Relaxed structures: Sr2H2BrI

One point defect at a time was put into Sr2H2BrI: I-on-Br antisite; Sr vacancy (site 1 of 2); Br interstitial. The perfect cell has 24 atoms. Its lattice was held, and the atoms relaxed.

A neutral I-on-Br antisite in Sr2H2BrI (P4mm), 24-atom cell, relaxed in r2SCAN:
{"group": "I4mm", "cell": {"a": 8.515, "c": 16.11}, "sites": [["Br", "2a", 0, 0, 0.6793], ["Br", "4b", 0, 0.5, 0.1809], ["H", "8d", 0, 0.2475, 0.8366], ["H", "8d", 0, 0.2507, 0.3334], ["I", "2a", 0, 0, 0.1664], ["I", "8c", 0.246, 0.246, 0.5116], ["Sr", "2a", 0, 0, 0.4104], ["Sr", "2a", 0, 0, 0.9189], ["Sr", "4b", 0, 0.5, 0.4131], ["Sr", "8c", 0.246, 0.246, 0.7493]]}

A neutral I-on-Br antisite in Sr2H2BrI (P4mm), 24-atom cell, relaxed in PBEsol:
{"group": "I4mm", "cell": {"a": 8.434, "c": 15.492}, "sites": [["Br", "2a", 0, 0, 0.6775], ["Br", "4b", 0, 0.5, 0.179], ["H", "8d", 0, 0.2474, 0.837], ["H", "8d", 0, 0.2507, 0.3331], ["I", "2a", 0, 0, 0.1646], ["I", "8c", 0.2456, 0.2456, 0.513], ["Sr", "2a", 0, 0, 0.4115], ["Sr", "2a", 0, 0, 0.9209], ["Sr", "4b", 0, 0.5, 0.4147], ["Sr", "8c", 0.2458, 0.2458, 0.748]]}

A neutral Sr vacancy (site 1 of 2) in Sr2H2BrI (P4mm), 24-atom cell, relaxed in r2SCAN:
{"group": "I4mm", "cell": {"a": 8.515, "c": 16.11}, "sites": [["Br", "8c", 0.2472, 0.2472, 0.44], ["H", "8d", 0, 0.253, 0.5832], ["H", "8d", 0, 0.3061, 0.0957], ["I", "2a", 0, 0, 0.2512], ["I", "2a", 0, 0, 0.7439], ["I", "4b", 0, 0.5, 0.266], ["Sr", "2a", 0, 0, 0.4979], ["Sr", "4b", 0, 0.5, 0.4864], ["Sr", "8c", 0.2475, 0.2475, 0.1544]]}

A neutral Sr vacancy (site 1 of 2) in Sr2H2BrI (P4mm), 24-atom cell, relaxed in PBEsol:
{"group": "I4mm", "cell": {"a": 8.434, "c": 15.492}, "sites": [["Br", "8c", 0.2482, 0.2482, 0.4392], ["H", "8d", 0, 0.2531, 0.583], ["H", "8d", 0, 0.3041, 0.0956], ["I", "2a", 0, 0, 0.2537], ["I", "2a", 0, 0, 0.7449], ["I", "4b", 0, 0.5, 0.2645], ["Sr", "2a", 0, 0, 0.4966], ["Sr", "4b", 0, 0.5, 0.4859], ["Sr", "8c", 0.2476, 0.2476, 0.1559]]}

A neutral Br interstitial in Sr2H2BrI (P4mm), 24-atom cell, spin-polarized, relaxed in r2SCAN:
25
Lattice="0 -8.5146 0 8.5146 0 0 4.2573 4.2573 8.0548" pbc="T T T"
Sr 0.029 -8.381 0.001
H 4.082 -6.162 1.008
H 2.235 -4.136 1.182
H 4.334 -1.92 1.337
H 2.26 0.128 1.325
H 8.684 -6.333 1.39
Br 6.32 -4.325 1.407
H 8.616 -2.003 1.365
H 6.524 0.139 1.569
H 4.499 -6.667 1.728
Sr 2.266 -6.245 2.598
Sr 2.255 -2.076 2.551
Sr 6.455 -1.894 2.914
Sr 6.561 -6.499 3.255
I 4.251 -4.184 4.319
I 8.692 -4.152 4.28
I 8.81 0.016 4.279
I 4.217 0.047 4.402
Br 6.421 -2.082 6.656
Br 6.422 2.33 6.731
Br 10.713 -2.139 6.801
Br 10.725 2.295 6.859
Sr 8.407 0.192 7.581
Sr 4.442 0.064 7.82
Sr 8.657 -4.129 8.001

A neutral Br interstitial in Sr2H2BrI (P4mm), 24-atom cell, spin-polarized, relaxed in PBEsol:
25
Lattice="0 -8.4341 0 8.4341 0 0 4.217 4.217 7.746" pbc="T T T"
H 4.039 -6.097 0.959
H 2.221 -4.111 1.15
H 8.521 -2.004 1.317
H 4.303 -1.932 1.269
H 2.244 0.129 1.269
H 8.581 -6.26 1.355
Br 6.248 -4.293 1.363
H 6.437 0.142 1.506
H 4.472 -6.596 1.675
Sr 2.249 -6.185 2.534
Sr 2.242 -2.067 2.474
Sr 6.392 -1.885 2.842
Sr 6.516 -6.442 3.172
I 8.613 -4.11 4.135
I 8.749 0.006 4.079
I 4.218 -4.147 4.187
I 4.164 0.055 4.216
Br 6.369 -2.045 6.36
Br 10.613 -2.105 6.498
Br 6.349 2.315 6.467
Br 10.627 2.265 6.558
Sr 8.318 0.218 7.281
Sr 4.399 0.063 7.53
Sr 4.237 -4.082 7.738
Sr 8.584 -4.088 7.671
